Relaxed surfaces of Mo3Ru (Pm-3n)

Miller indices refer to the conventional cell with roughly a = 5.0 Å. A slab's termination, or an adsorbate's site, needn't be the most stable one. Unless it was free, the lattice is the bulk crystal's, which may come from another functional.

A (211) slab (24 Mo and 8 Ru atoms), relaxed in RPBE:
32
Lattice="7.0735 0 0 0 8.6632 0 0 0 21.7268" pbc="T T F"
Mo 1.057 2.245 7.631
Mo 6.016 6.576 7.631
Ru 3.581 1.304 7.915
Mo 5.255 3.394 7.898
Ru 3.493 5.635 7.915
Mo 1.818 7.726 7.898
Mo 6.315 0.779 8.317
Mo 0.759 5.11 8.317
Mo 2.599 3.649 9.251
Mo 4.474 7.981 9.251
Mo 1.74 0.702 9.784
Mo 5.334 5.034 9.784
Ru 7.031 2.908 9.934
Ru 0.042 7.239 9.934
Mo 4.395 2.182 10.357
Mo 2.678 6.513 10.357
Mo 6.215 0.706 11.37
Mo 0.859 5.038 11.37
Ru 3.495 4.312 11.793
Ru 3.579 8.643 11.793
Mo 1.797 2.185 11.943
Mo 5.276 6.517 11.943
Mo 6.136 3.57 12.475
Mo 0.938 7.902 12.475
Mo 4.295 2.109 13.41
Mo 2.778 6.441 13.41
Ru 7.029 1.584 13.812
Mo 1.718 3.825 13.829
Ru 0.044 5.916 13.812
Mo 5.355 8.157 13.829
Mo 2.479 0.643 14.096
Mo 4.594 4.975 14.096

A (211) slab with OH added as an adsorbate (1 H, 24 Mo, 1 O and 8 Ru atoms), relaxed in RPBE with the first 16 atoms held:
34
Lattice="7.0735 0 0 0 8.6632 0 0 0 21.7268" pbc="T T F"
Mo 1.057 2.245 6.381
Mo 6.016 6.576 6.381
Mo 5.255 3.394 6.648
Mo 1.818 7.726 6.648
Ru 3.581 1.304 6.665
Ru 3.493 5.635 6.665
Mo 6.315 0.779 7.067
Mo 0.759 5.11 7.067
Mo 2.599 3.649 8.001
Mo 4.474 7.981 8.001
Mo 1.74 0.702 8.534
Mo 5.334 5.034 8.534
Ru 7.031 2.908 8.684
Ru 0.042 7.239 8.684
Mo 4.395 2.182 9.107
Mo 2.678 6.513 9.107
Mo 6.216 0.705 10.095
Mo 0.855 5.045 10.101
Ru 3.573 8.628 10.495
Ru 3.461 4.293 10.566
Mo 1.766 2.169 10.733
Mo 5.284 6.497 10.696
Mo 6.166 3.563 11.214
Mo 0.944 7.942 11.274
Mo 4.332 2.096 12.092
Mo 2.771 6.446 12.141
Ru 0.085 5.862 12.551
Mo 5.326 8.148 12.564
Ru 6.866 1.539 12.691
Mo 1.71 3.783 12.672
Mo 4.61 4.959 12.807
Mo 2.507 0.638 12.897
O 1.396 2.108 14.125
H 1.22 2.173 15.079

A (211) slab with OH added as an adsorbate (1 H, 24 Mo, 1 O and 8 Ru atoms), relaxed in RPBE with the first 16 atoms held:
34
Lattice="7.0735 0 0 0 8.6632 0 0 0 21.7268" pbc="T T F"
Mo 1.057 2.245 6.381
Mo 6.016 6.576 6.381
Mo 5.255 3.394 6.648
Mo 1.818 7.726 6.648
Ru 3.581 1.304 6.665
Ru 3.493 5.635 6.665
Mo 6.315 0.779 7.067
Mo 0.759 5.11 7.067
Mo 2.599 3.649 8.001
Mo 4.474 7.981 8.001
Mo 1.74 0.702 8.534
Mo 5.334 5.034 8.534
Ru 7.031 2.908 8.684
Ru 0.042 7.239 8.684
Mo 4.395 2.182 9.107
Mo 2.678 6.513 9.107
Mo 6.199 0.715 10.128
Mo 0.877 5.016 10.104
Ru 3.559 0.029 10.551
Ru 3.518 4.307 10.587
Mo 5.29 6.555 10.64
Mo 1.791 2.216 10.707
Mo 6.124 3.557 11.213
Mo 0.927 7.902 11.224
Mo 2.812 6.438 12.13
Mo 4.302 2.109 12.272
Ru 0.031 5.805 12.507
Mo 5.31 8.132 12.55
Ru 7.035 1.577 12.553
Mo 1.755 3.783 12.664
Mo 2.439 0.446 12.87
Mo 4.602 4.965 12.939
O 3.545 3.377 14.01
H 3.571 3.082 14.935

A (211) slab with OH added as an adsorbate (1 H, 24 Mo, 1 O and 8 Ru atoms), relaxed in RPBE with the first 16 atoms held:
34
Lattice="7.0735 0 0 0 8.6632 0 0 0 21.7268" pbc="T T F"
Mo 1.057 2.245 6.381
Mo 6.016 6.576 6.381
Mo 5.255 3.394 6.648
Mo 1.818 7.726 6.648
Ru 3.581 1.304 6.665
Ru 3.493 5.635 6.665
Mo 6.315 0.779 7.067
Mo 0.759 5.11 7.067
Mo 2.599 3.649 8.001
Mo 4.474 7.981 8.001
Mo 1.74 0.702 8.534
Mo 5.334 5.034 8.534
Ru 7.031 2.908 8.684
Ru 0.042 7.239 8.684
Mo 4.395 2.182 9.107
Mo 2.678 6.513 9.107
Mo 6.217 0.726 10.107
Mo 0.875 5.021 10.118
Ru 3.537 4.307 10.533
Ru 3.593 0 10.584
Mo 1.795 2.212 10.693
Mo 5.275 6.549 10.691
Mo 0.895 7.908 11.2
Mo 6.172 3.579 11.293
Mo 2.747 6.466 12.058
Mo 4.343 2.087 12.17
Ru 0.128 5.803 12.458
Ru 6.908 1.446 12.562
Mo 1.98 3.75 12.657
Mo 5.279 7.949 12.747
Mo 2.371 0.71 12.805
Mo 4.428 4.885 13.009
O 5.081 6.52 14.337
H 4.427 6.772 15.015
